Relaxed crystal structures

YTiNbO6 (P21/c), relaxed in r2SCAN+U:
{"group": "P2_1/c", "cell": {"a": 5.184, "b": 14.652, "c": 5.568, "beta": 90.57}, "sites": [["Y", "4e", 0.2436, 0.0002, 0.2358], ["Ti", "4e", 0.1861, 0.6645, 0.1887], ["Nb", "4e", 0.3221, 0.1691, 0.6822], ["O", "4e", 0.036, 0.0927, 0.5565], ["O", "4e", 0.0837, 0.5867, 0.4124], ["O", "4e", 0.1433, 0.2401, 0.3595], ["O", "4e", 0.3585, 0.7581, 0.369], ["O", "4e", 0.4174, 0.0854, 0.9091], ["O", "4e", 0.4646, 0.5923, 0.0675]]}

BiTiNbO6 (P1), relaxed in r2SCAN+U:
{"group": "P1", "cell": {"a": 5.291, "b": 6.947, "c": 7.575, "alpha": 67.97, "beta": 69.97, "gamma": 81.76}, "sites": [["Bi", "1a", 0, 0, 0], ["Bi", "1a", 0.4654, 0.9905, 0.5028], ["Ti", "1a", 0.0107, 0.3564, 0.2371], ["Ti", "1a", 0.5244, 0.3653, 0.7214], ["Nb", "1a", 0.434, 0.5987, 0.2828], ["Nb", "1a", 0.93, 0.5878, 0.7976], ["O", "1a", 0.0102, 0.848, 0.7811], ["O", "1a", 0.1569, 0.6566, 0.1678], ["O", "1a", 0.1972, 0.3756, 0.9479], ["O", "1a", 0.2463, 0.5764, 0.5672], ["O", "1a", 0.286, 0.2922, 0.3499], ["O", "1a", 0.4175, 0.1116, 0.7399], ["O", "1a", 0.5658, 0.8631, 0.1886], ["O", "1a", 0.648, 0.6565, 0.6911], ["O", "1a", 0.7079, 0.427, 0.4391], ["O", "1a", 0.736, 0.5158, 0.0844], ["O", "1a", 0.7973, 0.2853, 0.8304], ["O", "1a", 0.8777, 0.097, 0.3176]]}

BiTiNbO6 (Pna21), relaxed in r2SCAN+U:
{"group": "Pna2_1", "cell": {"a": 11.072, "b": 5.336, "c": 7.525}, "sites": [["Bi", "4a", 0.0395, 0.5581, 0.265], ["Ti", "4a", 0.1387, 0.0336, 1.0082], ["Nb", "4a", 0.1488, 0.0401, 0.5196], ["O", "4a", 0.9745, 0.2287, 0.0512], ["O", "4a", 0.9735, 0.2347, 0.4802], ["O", "4a", 0.211, 0.3668, 0.0759], ["O", "4a", 0.2152, 0.3712, 0.4567], ["O", "4a", 0.1432, 0.9455, 0.2648], ["O", "4a", 0.1204, 0.1616, 0.7671]]}

TiNbSbO6 (P-1), relaxed in r2SCAN+U:
{"group": "P-1", "cell": {"a": 4.848, "b": 5.518, "c": 8.651, "alpha": 91.43, "beta": 106.25, "gamma": 90.97}, "sites": [["Ti", "2i", 0.0698, 0.3247, 0.1514], ["Nb", "2i", 0.409, 0.18, 0.8474], ["Sb", "2i", 0.3012, 0.7437, 0.5019], ["O", "2i", 0.0959, 0.9236, 0.7765], ["O", "2i", 0.1763, 0.4318, 0.7752], ["O", "2i", 0.2206, 0.6527, 0.0609], ["O", "2i", 0.34, 0.1537, 0.062], ["O", "2i", 0.35, 0.4163, 0.3619], ["O", "2i", 0.4862, 0.0851, 0.6358]]}

Ba2Ti3Nb4O18 (P21/c), relaxed in r2SCAN+U:
{"group": "P2_1/c", "cell": {"a": 10.033, "b": 9.969, "c": 7.411, "beta": 111.67}, "sites": [["Ba", "4e", 0.2016, 0.0867, 0.5638], ["Ti", "2a", 0, 0, 0], ["Ti", "4e", 0.3776, 0.0136, 0.0906], ["Nb", "4e", 0.1031, 0.7454, 0.3479], ["Nb", "4e", 0.487, 0.7261, 0.9898], ["O", "4e", 0.0178, 0.5894, 0.7451], ["O", "4e", 0.0693, 0.1617, 0.1461], ["O", "4e", 0.0976, 0.6659, 0.1215], ["O", "4e", 0.192, 0.5689, 0.5207], ["O", "4e", 0.2987, 0.6766, 0.9587], ["O", "4e", 0.3232, 0.1713, 0.9582], ["O", "4e", 0.4058, 0.0909, 0.3406], ["O", "4e", 0.4185, 0.5848, 0.3857], ["O", "4e", 0.4919, 0.6597, 0.7505]]}

SrTi2Nb2O6 (P4/mmm), relaxed in r2SCAN+U:
{"group": "P4/mmm", "cell": {"a": 4.08, "c": 8.084}, "sites": [["Sr", "1a", 0, 0, 0], ["Ti", "2h", 0.5, 0.5, 0.2365], ["Nb", "2e", 0, 0.5, 0.5], ["O", "1b", 0, 0, 0.5], ["O", "1c", 0.5, 0.5, 0], ["O", "4i", 0, 0.5, 0.2378]]}

YTiNbO6 (Pna21), relaxed in r2SCAN+U:
{"group": "Pna2_1", "cell": {"a": 11.018, "b": 5.187, "c": 7.379}, "sites": [["Y", "4a", 0.0443, 0.5437, 0.25], ["Ti", "4a", 0.1386, 0.0329, 0.9908], ["Nb", "4a", 0.1475, 0.0393, 0.5074], ["O", "4a", 0.9737, 0.2365, 0.0424], ["O", "4a", 0.9732, 0.2417, 0.4576], ["O", "4a", 0.2067, 0.3793, 0.0677], ["O", "4a", 0.2106, 0.3838, 0.4342], ["O", "4a", 0.1436, 0.9379, 0.249], ["O", "4a", 0.1169, 0.1763, 0.752]]}
